Relaxed structures from a DFT study of an O vacancy in a stack of orthorhombic Hf0.5Zr0.5O2 between TiN(111) electrodes with 5.6 more O per nm²

They can include metastable forms and reference structures, such as a clean host or a free molecule. Learned potentials proposed many of the starting structures, and made any amorphous part.

A periodic cell (Hf36N60O161Ti80Zr36), relaxed in r2SCAN:
373
Lattice="15.1531 0 0 0 10.5307 0 -0.4786 1.3889 25.1728" pbc="T T T"
Ti 1.732 2.505 0.028
Ti 7.708 2.526 0.013
Ti 4.683 2.574 0.019
Ti 9.2 5.096 0.032
Ti 6.17 5.201 -0.001
Ti 12.305 5.249 0.019
Ti 1.711 7.787 0.043
Ti 4.664 7.847 0.016
Ti 7.744 7.808 0.006
Ti 10.742 7.823 0.024
Ti 9.2 10.349 0.035
Ti 3.184 10.373 0.049
Ti 3.217 5.13 0.073
N 12.263 3.462 1.003
N 1.681 0.778 1.133
N 4.697 0.793 1.122
N 7.71 0.783 1.129
N 10.73 0.778 1.094
N 13.79 0.846 1.054
N 0.197 3.445 1.077
N 6.206 3.441 1.115
N 1.663 6.038 1.119
N 10.76 6.024 1.073
N 4.702 6.079 1.144
N 7.712 6.051 1.121
N 13.793 6.094 1.119
N 0.148 8.711 1.074
N 6.21 8.703 1.11
N 12.283 8.726 1.082
N 3.201 3.408 1.17
N 9.2 3.383 1.161
N 9.232 8.648 1.158
N 3.188 8.673 1.175
Ti 13.803 4.32 2.245
Ti 0.137 1.671 2.283
Ti 3.177 1.672 2.309
Ti 6.207 1.684 2.309
Ti 9.239 1.66 2.297
Ti 12.293 1.702 2.251
Ti 1.678 4.302 2.301
Ti 4.711 4.299 2.333
Ti 7.705 4.288 2.323
Ti 10.74 4.284 2.273
Ti 0.132 6.948 2.295
Ti 6.208 6.948 2.313
Ti 9.24 6.933 2.3
Ti 3.202 6.954 2.327
Ti 12.287 6.961 2.299
Ti 1.678 9.574 2.302
Ti 4.699 9.559 2.329
Ti 7.718 9.553 2.323
Ti 10.743 9.567 2.287
Ti 13.787 9.606 2.262
N 10.759 2.55 3.527
N 1.663 2.554 3.544
N 13.791 2.568 3.509
N 0.147 5.194 3.526
N 9.233 5.17 3.55
N 12.275 5.194 3.512
N 1.658 7.824 3.544
N 10.762 7.814 3.541
N 13.792 7.835 3.524
N 0.15 10.463 3.53
N 12.277 10.471 3.507
N 4.7 2.54 3.571
N 7.724 2.532 3.573
N 3.187 5.191 3.558
N 6.21 5.175 3.569
N 4.705 7.818 3.584
N 7.722 7.802 3.574
N 6.207 10.436 3.565
N 9.231 10.434 3.555
N 3.19 10.456 3.565
Ti 1.667 0.815 4.798
Ti 4.71 0.787 4.823
Ti 7.712 0.762 4.813
Ti 10.759 0.797 4.776
Ti 13.79 0.801 4.768
Ti 0.144 3.447 4.768
Ti 3.179 3.432 4.805
Ti 6.218 3.407 4.825
Ti 9.245 3.434 4.797
Ti 12.284 3.45 4.753
Ti 7.713 6.041 4.822
Ti 1.653 6.074 4.79
Ti 4.708 6.055 4.807
Ti 10.745 6.055 4.78
Ti 13.795 6.059 4.784
Ti 0.137 8.713 4.768
Ti 3.182 8.711 4.816
Ti 6.217 8.679 4.846
Ti 9.249 8.683 4.792
Ti 12.29 8.717 4.764
N 12.281 1.704 5.941
N 1.66 4.331 5.947
N 10.759 4.334 5.929
N 10.759 9.606 5.931
N 6.212 1.637 6.012
N 0.154 1.677 5.981
N 3.196 1.697 6.008
N 9.256 1.652 5.981
N 4.689 4.305 5.977
N 7.739 4.262 6.032
N 13.776 4.324 5.962
N 0.153 6.944 5.976
N 9.253 6.921 5.983
N 3.176 6.976 5.978
N 12.278 6.967 5.952
N 7.729 9.535 6.032
N 1.669 9.604 5.954
N 4.685 9.576 6.022
N 13.781 9.599 5.962
N 6.201 6.89 6.052
Ti 10.787 2.613 7.03
Ti 13.788 2.588 7.049
Ti 3.167 5.216 7.044
Ti 12.219 5.205 7.03
Ti 10.78 7.883 7.035
Ti 13.796 7.859 7.049
Ti 12.229 10.479 7.027
Ti 7.733 2.463 7.105
Ti 1.69 2.601 7.058
Ti 4.711 2.587 7.107
Ti 6.197 5.075 7.121
Ti 0.157 5.173 7.065
Ti 9.275 5.182 7.086
Ti 4.668 7.845 7.112
Ti 7.742 7.756 7.108
Ti 1.679 7.876 7.059
Ti 0.169 10.439 7.068
Ti 6.189 10.418 7.14
Ti 9.254 10.437 7.091
Ti 3.167 10.479 7.125
O 1.597 0.873 8.33
O 10.765 0.872 8.257
O 3.162 3.514 8.285
O 12.303 3.492 8.324
O 1.618 6.122 8.327
O 10.757 6.153 8.275
O 3.11 8.71 8.308
O 12.311 8.771 8.297
O 7.589 0.634 8.522
O 13.955 0.799 8.518
O 6.364 3.315 8.502
O 9.372 3.274 8.511
O -0.026 3.431 8.527
O 4.565 5.905 8.522
O 7.556 5.897 8.512
O 13.972 6.06 8.527
O 9.367 8.529 8.517
O -0.03 8.698 8.544
O 6.392 8.494 8.55
Hf 5.839 1.547 9.806
Hf 0.453 1.759 9.791
Hf 13.454 4.411 9.783
Hf 0.459 7.014 9.793
Hf 13.451 9.667 9.775
Hf 8.027 4.177 9.855
Hf 5.867 6.798 9.89
Hf 8.003 9.454 9.859
Hf 10.608 1.94 9.995
Hf 3.295 4.564 10.027
Hf 10.568 7.186 10.024
Hf 3.284 9.79 10.047
O 1.838 3.148 10.646
O 12.071 5.78 10.61
O 12.079 11.069 10.618
O 9.243 5.734 10.717
O 1.808 8.39 10.682
O 9.313 11.048 10.74
O 4.603 3.122 10.773
O 4.612 8.367 10.794
O 12.001 8.515 10.814
O 7.223 2.554 10.869
O 12.012 3.246 10.85
O 6.659 5.18 10.908
O 1.89 5.859 10.87
O 1.881 11.129 10.872
O 7.201 7.831 10.962
O 6.715 10.497 10.956
O 14.503 3.175 11.136
O 14.481 8.43 11.146
O 14.553 11.059 11.141
O 4.43 0.643 11.159
O 9.472 3.286 11.248
O 14.555 5.806 11.16
O 9.422 8.619 11.193
O 4.425 5.912 11.256
Zr 13.033 1.896 12.142
Zr 3.074 2.083 12.071
Zr 10.846 4.679 12.084
Zr 3.071 7.352 12.105
Zr 10.843 10 12.052
Zr 0.886 4.525 12.178
Zr 13.026 7.188 12.156
Zr 0.88 9.794 12.175
O 10.656 6.796 12.268
Zr 8.408 1.665 12.376
Zr 5.455 4.316 12.416
Zr 8.448 6.999 12.417
Zr 5.469 9.596 12.416
O 1.648 3.037 13.434
O 6.862 3.099 13.425
O 11.812 3.182 13.4
O 12.395 5.619 13.372
O 2.115 5.827 13.438
O 7.07 5.75 13.419
O 6.884 8.38 13.448
O 11.895 8.522 13.415
O 12.284 10.966 13.414
O 2.099 11.085 13.442
O 1.642 8.317 13.456
O 7.026 11.004 13.462
O 4.308 2.645 13.683
O 4.32 7.913 13.704
O 9.602 10.515 13.662
O 9.653 5.185 13.765
O 14.189 2.423 13.88
O -0.198 5.041 13.937
O 14.193 7.681 13.881
O -0.249 10.337 13.89
O 9.195 2.549 14.053
O 4.701 5.222 14.09
O 9.196 7.846 14.126
O 4.673 10.503 14.073
Hf 10.889 1.585 14.602
Hf 10.927 6.852 14.564
Hf 0.712 1.544 14.703
Hf 5.812 1.614 14.727
Hf 3.017 4.218 14.655
Hf 8.09 4.223 14.706
Hf 13.245 4.164 14.664
Hf 0.714 6.811 14.705
Hf 5.84 6.875 14.725
Hf 3.013 9.485 14.662
Hf 8.092 9.52 14.73
Hf 13.237 9.473 14.688
O 12.188 5.588 15.848
O 11.846 2.942 15.898
O 11.839 8.213 15.897
O 12.181 10.846 15.921
O 1.741 2.934 15.957
O 6.777 2.982 15.989
O 2.092 5.569 15.971
O 7.129 5.609 15.966
O 1.746 8.197 15.973
O 6.791 8.25 15.998
O 2.076 10.833 15.98
O 7.116 10.886 15.986
O 9.829 6.337 16.335
O 9.803 1.053 16.359
O 4.114 3.688 16.396
O 14.241 8.94 16.437
O 4.117 8.959 16.4
O -0.307 1.021 16.451
O 4.766 1.104 16.498
O 9.141 3.717 16.452
O 14.22 3.67 16.454
O -0.291 6.295 16.454
O 4.781 6.377 16.489
O 9.135 9.014 16.487
Zr 8.185 1.939 17.239
Zr 13.188 1.917 17.212
Zr 10.823 4.581 17.151
Zr 8.219 7.194 17.242
Zr 13.201 7.201 17.181
Zr 10.811 9.839 17.218
Zr 3.106 1.943 17.281
Zr 0.72 4.554 17.26
Zr 5.741 4.58 17.264
Zr 3.118 7.206 17.273
Zr 0.717 9.824 17.292
Zr 5.744 9.837 17.265
O 12.187 5.846 18.41
O 11.82 3.212 18.457
O 7.128 5.896 18.524
O 11.846 8.477 18.463
O 7.134 11.15 18.532
O 12.178 11.119 18.524
O 1.752 3.254 18.573
O 6.804 3.266 18.57
O 2.077 5.878 18.563
O 1.769 8.519 18.584
O 6.79 8.525 18.587
O 2.065 11.157 18.58
O 14.247 2.526 18.932
O 9.772 5.194 18.86
O 14.246 7.833 18.927
O 9.191 2.542 18.969
O 4.146 2.584 19.015
O -0.321 5.186 18.973
O 4.708 5.199 18.988
O 4.158 7.848 19.006
O 9.207 7.824 18.96
O -0.315 10.441 19.026
O 9.786 10.446 18.957
O 4.713 10.468 18.991
Hf 13.152 4.261 19.693
Hf 10.889 6.895 19.715
Hf 0.694 1.664 19.817
Hf 5.809 1.663 19.772
Hf 10.837 1.654 19.765
Hf 3.083 4.29 19.839
Hf 8.202 4.298 19.785
Hf 0.69 6.917 19.771
Hf 5.814 6.926 19.779
Hf 3.122 9.543 19.842
Hf 8.168 9.535 19.801
Hf 13.16 9.515 19.759
O 12.162 5.591 20.924
O 11.837 2.968 21.032
O 11.812 8.242 21.024
O 7.096 5.57 21.075
O 7.101 10.846 21.078
O 12.191 10.918 21.131
O 1.697 2.971 21.166
O 6.76 2.975 21.177
O 2.062 5.617 21.161
O 1.678 8.244 21.182
O 6.796 8.206 21.205
O 2.114 10.866 21.169
O 14.205 3.631 21.34
O 9.698 6.237 21.274
O 9.223 3.611 21.429
O -0.356 6.338 21.409
O 4.715 6.281 21.41
O 14.157 8.959 21.423
O 9.723 11.511 21.393
O 4.741 11.553 21.422
O 4.117 3.639 21.542
O 4.128 8.872 21.548
O 9.211 8.874 21.469
O -0.316 11.541 21.519
Zr 8.191 1.922 22.237
Zr 10.813 9.805 22.225
Zr 3.143 1.92 22.267
Zr 13.267 2.055 22.336
Zr 10.837 4.669 22.286
Zr 3.121 7.102 22.316
Zr 8.22 7.082 22.286
Zr 0.597 9.794 22.266
Zr 0.456 4.69 22.365
Zr 5.685 4.678 22.389
Zr 5.683 9.917 22.395
Zr 13.259 7.244 22.514
O 11.701 6.247 23.311
O 14.061 5.471 23.614
O 11.838 3.187 23.728
O 7.01 5.826 23.748
O 11.847 8.767 23.721
O -0.291 3.011 23.82
O 9.542 5.308 23.776
O -0.256 8.392 23.814
O 7.174 11.008 23.775
O 5.721 3.189 23.903
O 1.456 5.702 23.903
O 4.218 5.705 23.858
O 5.716 8.473 23.929
O 1.226 10.906 23.925
O 4.221 10.954 23.861
O 13.319 11.152 23.881
O 8.655 2.847 23.991
O 2.732 2.968 23.98
O 8.72 8.187 23.976
O 2.717 8.272 23.971
O 10.223 10.891 23.955
Ti 13.389 3.996 25.082
Ti -0.351 6.621 25.106
Ti 13.312 9.215 25.104
Ti -0.294 11.885 25.144
Ti 10.183 3.913 25.164
Ti 5.721 11.852 25.16
Ti 11.779 11.868 25.15

A periodic cell (Hf36N60O161Ti80Zr36), relaxed in r2SCAN:
373
Lattice="15.1531 0 0 0 10.5307 0 -0.4786 1.3889 25.1728" pbc="T T T"
Ti 1.723 2.501 0.032
Ti 7.69 2.518 0.021
Ti 4.667 2.571 0.016
Ti 9.185 5.083 0.034
Ti 6.159 5.196 0
Ti 12.287 5.236 0.023
Ti 1.683 7.771 0.041
Ti 4.652 7.843 0.011
Ti 7.735 7.789 0.01
Ti 10.727 7.809 0.018
Ti 9.195 10.338 0.04
Ti 3.172 10.364 0.046
Ti 3.2 5.119 0.072
N 12.245 3.449 1.007
N 1.656 0.775 1.122
N 4.683 0.784 1.12
N 7.698 0.776 1.125
N 10.714 0.769 1.102
N 13.771 0.836 1.053
N 0.18 3.432 1.077
N 6.192 3.427 1.121
N 1.648 6.025 1.118
N 7.695 6.037 1.125
N 10.742 6.015 1.079
N 4.69 6.061 1.135
N 13.78 6.083 1.125
N 0.125 8.7 1.073
N 6.197 8.69 1.107
N 12.267 8.714 1.077
N 3.184 3.394 1.174
N 9.186 3.367 1.165
N 9.214 8.639 1.162
N 3.17 8.656 1.166
Ti 13.789 4.314 2.247
Ti 3.155 1.649 2.31
Ti 9.226 1.647 2.308
Ti 0.111 1.661 2.278
Ti 6.195 1.661 2.32
Ti 12.271 1.688 2.253
Ti 1.659 4.29 2.295
Ti 4.697 4.288 2.336
Ti 7.69 4.277 2.321
Ti 10.717 4.274 2.276
Ti 0.115 6.936 2.301
Ti 3.198 6.933 2.327
Ti 6.186 6.931 2.318
Ti 9.232 6.919 2.304
Ti 12.269 6.944 2.304
Ti 1.663 9.573 2.293
Ti 4.683 9.551 2.337
Ti 7.696 9.555 2.325
Ti 10.728 9.554 2.282
Ti 13.77 9.598 2.259
N 1.645 2.544 3.536
N 10.74 2.538 3.533
N 13.77 2.559 3.508
N 0.13 5.179 3.53
N 12.257 5.18 3.514
N 1.631 7.807 3.534
N 10.748 7.802 3.541
N 13.767 7.823 3.521
N 0.129 10.451 3.526
N 12.258 10.456 3.51
N 4.684 2.537 3.576
N 7.704 2.518 3.576
N 3.172 5.176 3.562
N 6.19 5.156 3.577
N 9.216 5.152 3.558
N 4.691 7.82 3.58
N 7.716 7.783 3.579
N 3.178 10.437 3.562
N 6.182 10.412 3.571
N 9.213 10.42 3.558
Ti 3.093 8.65 4.718
Ti 7.672 0.734 4.824
Ti 1.646 0.802 4.783
Ti 4.687 0.837 4.754
Ti 10.737 0.783 4.784
Ti 13.775 0.795 4.767
Ti 0.124 3.416 4.768
Ti 3.174 3.43 4.81
Ti 6.206 3.382 4.846
Ti 9.22 3.408 4.806
Ti 12.264 3.442 4.755
Ti 7.69 6.01 4.824
Ti 10.735 6.043 4.791
Ti 1.64 6.062 4.785
Ti 4.684 6.082 4.811
Ti 13.776 6.053 4.787
Ti 6.26 8.615 4.786
Ti 0.108 8.693 4.771
Ti 9.235 8.674 4.794
Ti 12.273 8.705 4.764
N 3.152 1.676 5.946
N 12.262 1.695 5.944
N 10.743 4.32 5.937
N 3.176 6.968 5.937
N 12.262 6.952 5.947
N 10.736 9.591 5.939
N 6.182 1.606 6.028
N 9.229 1.638 5.976
N 0.14 1.677 5.962
N 1.647 4.32 5.959
N 4.674 4.257 6.02
N 13.76 4.31 5.971
N 6.18 6.881 6.029
N 9.232 6.911 5.993
N 0.146 6.952 5.98
N 7.711 9.507 6.038
N 1.639 9.578 5.952
N 13.764 9.58 5.968
N 7.712 4.232 6.056
Ti 1.687 2.568 7.042
Ti 10.761 2.596 7.034
Ti 12.203 5.201 7.037
Ti 1.731 7.838 7.036
Ti 10.78 7.868 7.04
Ti 0.142 10.466 7.048
Ti 12.211 10.468 7.032
Ti 7.707 2.407 7.12
Ti 13.776 2.56 7.055
Ti 6.176 5.113 7.107
Ti 0.138 5.192 7.06
Ti 3.153 5.248 7.051
Ti 9.253 5.167 7.093
Ti 7.697 7.729 7.1
Ti 13.764 7.828 7.059
Ti 9.229 10.443 7.09
Ti 3.176 10.49 7.107
Ti 4.636 2.402 7.152
Ti 4.659 7.804 7.161
Ti 6.109 10.352 7.173
O 1.578 0.865 8.313
O 10.748 0.859 8.263
O 3.139 3.508 8.274
O 12.294 3.491 8.327
O 1.619 6.127 8.33
O 10.742 6.143 8.28
O 3.143 8.718 8.286
O 12.298 8.766 8.308
N 4.529 0.639 8.524
O 7.592 0.611 8.504
O 13.945 0.8 8.504
O 6.377 3.248 8.531
O 9.358 3.268 8.517
O -0.042 3.432 8.526
O 4.557 5.907 8.523
O 7.542 5.875 8.509
O 13.965 6.068 8.519
O 6.365 8.507 8.547
O 9.349 8.524 8.502
O -0.05 8.704 8.534
Hf 0.483 1.79 9.795
Hf 13.466 4.42 9.779
Hf 0.489 7.061 9.803
Hf 13.468 9.673 9.77
Hf 5.846 1.537 9.869
Hf 8.026 4.171 9.877
Hf 5.863 6.825 9.896
Hf 8.023 9.461 9.859
Hf 10.625 1.947 9.998
Hf 3.304 4.58 10.017
Hf 10.583 7.191 10.027
Hf 3.381 9.908 9.968
O 12.084 5.789 10.611
O 12.099 11.078 10.621
O 1.841 3.188 10.653
O 9.253 5.737 10.72
O 1.853 8.456 10.658
O 9.319 11.065 10.747
O 1.95 0.648 10.848
O 4.596 3.143 10.776
O 4.625 8.423 10.791
O 12.024 8.521 10.819
O 12.029 3.255 10.853
O 6.663 5.204 10.905
O 1.913 5.901 10.869
O 7.231 7.829 10.945
O 7.208 2.613 10.966
O 6.729 10.488 10.962
O 14.515 3.193 11.139
O 14.575 5.827 11.146
O 14.51 8.448 11.149
O 14.596 11.076 11.119
O 9.494 3.288 11.245
O 9.447 8.632 11.185
O 4.479 0.682 11.338
O 4.435 5.942 11.256
Zr 13.054 1.908 12.142
Zr 3.085 2.117 12.094
Zr 10.86 4.688 12.085
Zr 3.088 7.395 12.088
Zr 10.861 10.01 12.055
Zr 0.908 4.559 12.178
Zr 13.049 7.2 12.156
Zr 0.939 9.821 12.151
O 10.666 6.806 12.267
Zr 8.423 1.681 12.396
Zr 5.484 4.322 12.411
Zr 8.462 7.011 12.417
Zr 5.463 9.618 12.454
O 1.654 3.063 13.44
O 11.831 3.192 13.398
O 12.41 5.631 13.367
O 2.134 5.849 13.438
O 7.097 5.759 13.421
O 1.65 8.332 13.443
O 6.908 8.386 13.444
O 11.913 8.533 13.413
O 12.304 10.977 13.412
O 2.121 11.108 13.44
O 6.866 3.118 13.477
O 7.035 11.02 13.473
O 4.315 2.654 13.71
O 4.34 7.923 13.707
O 9.619 10.525 13.667
O 9.677 5.192 13.773
O 14.201 2.435 13.884
O -0.185 5.059 13.935
O 14.204 7.69 13.886
O -0.227 10.351 13.877
O 9.215 2.562 14.062
O 4.728 5.231 14.089
O 9.215 7.86 14.127
O 4.702 10.498 14.146
Hf 10.91 1.594 14.602
Hf 10.942 6.865 14.561
Hf 0.725 1.558 14.701
Hf 3.038 4.238 14.651
Hf 8.11 4.237 14.723
Hf 13.261 4.178 14.662
Hf 0.732 6.826 14.702
Hf 5.858 6.882 14.721
Hf 3.023 9.494 14.667
Hf 8.104 9.53 14.732
Hf 13.264 9.487 14.68
Hf 5.825 1.631 14.751
O 12.205 5.602 15.846
O 11.86 2.956 15.896
O 11.853 8.227 15.895
O 12.2 10.858 15.916
O 1.753 2.951 15.958
O 6.795 2.994 16.018
O 2.109 5.587 15.972
O 7.144 5.623 15.973
O 1.758 8.211 15.969
O 6.8 8.264 15.997
O 2.092 10.85 15.98
O 7.136 10.898 15.997
O 9.843 6.347 16.338
O -0.291 1.031 16.45
O 9.823 1.064 16.363
O 4.127 3.702 16.404
O 4.119 8.968 16.423
O 14.254 8.952 16.438
O 4.79 1.123 16.536
O 9.157 3.725 16.466
O 14.231 3.681 16.455
O -0.274 6.306 16.455
O 4.798 6.387 16.492
O 9.147 9.022 16.491
Zr 10.84 4.592 17.15
Zr 13.201 1.925 17.208
Zr 8.229 7.204 17.243
Zr 13.213 7.21 17.176
Zr 10.828 9.847 17.211
Zr 8.202 1.943 17.251
Zr 3.114 1.958 17.283
Zr 0.735 4.565 17.256
Zr 5.756 4.587 17.271
Zr 3.132 7.213 17.272
Zr 0.734 9.834 17.29
Zr 5.755 9.847 17.268
O 12.201 5.852 18.41
O 11.831 3.216 18.456
O 7.142 5.902 18.53
O 11.856 8.481 18.46
O 12.192 11.123 18.518
O 7.148 11.154 18.542
O 1.76 3.26 18.573
O 6.814 3.272 18.587
O 2.089 5.882 18.566
O 1.777 8.523 18.582
O 6.8 8.53 18.589
O 2.078 11.162 18.582
O 14.255 2.528 18.933
O 9.788 5.196 18.863
O 14.255 7.837 18.927
O 9.202 2.547 18.983
O 4.15 2.587 19.028
O -0.308 5.189 18.975
O 4.72 5.203 18.995
O 4.163 7.846 19.018
O 9.215 7.827 18.965
O -0.302 10.444 19.027
O 9.8 10.448 18.957
O 4.73 10.466 19.009
Hf 13.163 4.266 19.691
Hf 10.899 6.899 19.713
Hf 0.702 1.668 19.817
Hf 5.817 1.667 19.776
Hf 10.852 1.656 19.764
Hf 3.09 4.295 19.84
Hf 8.217 4.305 19.792
Hf 0.698 6.922 19.769
Hf 5.822 6.928 19.782
Hf 3.13 9.546 19.841
Hf 8.179 9.54 19.801
Hf 13.17 9.519 19.755
O 12.171 5.595 20.926
O 11.844 2.973 21.033
O 11.818 8.248 21.021
O 7.106 5.572 21.081
O 7.114 10.849 21.084
O 12.201 10.923 21.124
O 1.702 2.977 21.166
O 6.763 2.978 21.192
O 2.072 5.623 21.169
O 1.685 8.249 21.179
O 6.801 8.21 21.21
O 2.123 10.871 21.173
O 14.212 3.631 21.339
O 9.705 6.237 21.273
O 9.228 3.612 21.442
O -0.349 6.341 21.408
O 4.732 6.282 21.419
O 14.161 8.961 21.422
O 9.735 11.515 21.391
O 4.756 11.558 21.433
O 4.119 3.643 21.546
O 9.216 8.874 21.474
O -0.308 11.543 21.52
O 4.131 8.875 21.552
Zr 8.199 1.919 22.24
Zr 10.819 9.811 22.219
Zr 3.151 1.923 22.266
Zr 13.273 2.054 22.336
Zr 10.845 4.672 22.288
Zr 3.136 7.112 22.313
Zr 8.226 7.08 22.285
Zr 0.603 9.793 22.261
Zr 0.459 4.691 22.358
Zr 5.693 4.67 22.389
Zr 5.694 9.916 22.395
Zr 13.261 7.245 22.514
O 11.698 6.254 23.313
O 14.053 5.463 23.606
O 11.824 3.182 23.729
O 11.841 8.776 23.71
O -0.308 3.002 23.821
O 9.541 5.307 23.779
O 7.003 5.812 23.761
O -0.271 8.38 23.812
O 7.162 10.998 23.782
O 5.705 3.183 23.908
O 1.437 5.681 23.92
O 4.206 5.704 23.863
O 5.705 8.465 23.93
O 1.207 10.891 23.933
O 4.207 10.948 23.861
O 13.307 11.151 23.881
O 8.64 2.843 23.999
O 2.719 2.961 23.979
O 8.706 8.178 23.98
O 2.701 8.265 23.972
O 10.203 10.885 23.954
Ti 13.376 3.987 25.081
Ti -0.369 6.607 25.104
Ti 13.291 9.188 25.104
Ti -0.314 11.866 25.146
Ti 11.76 11.872 25.147
Ti 10.162 3.9 25.164
Ti 5.699 11.841 25.16
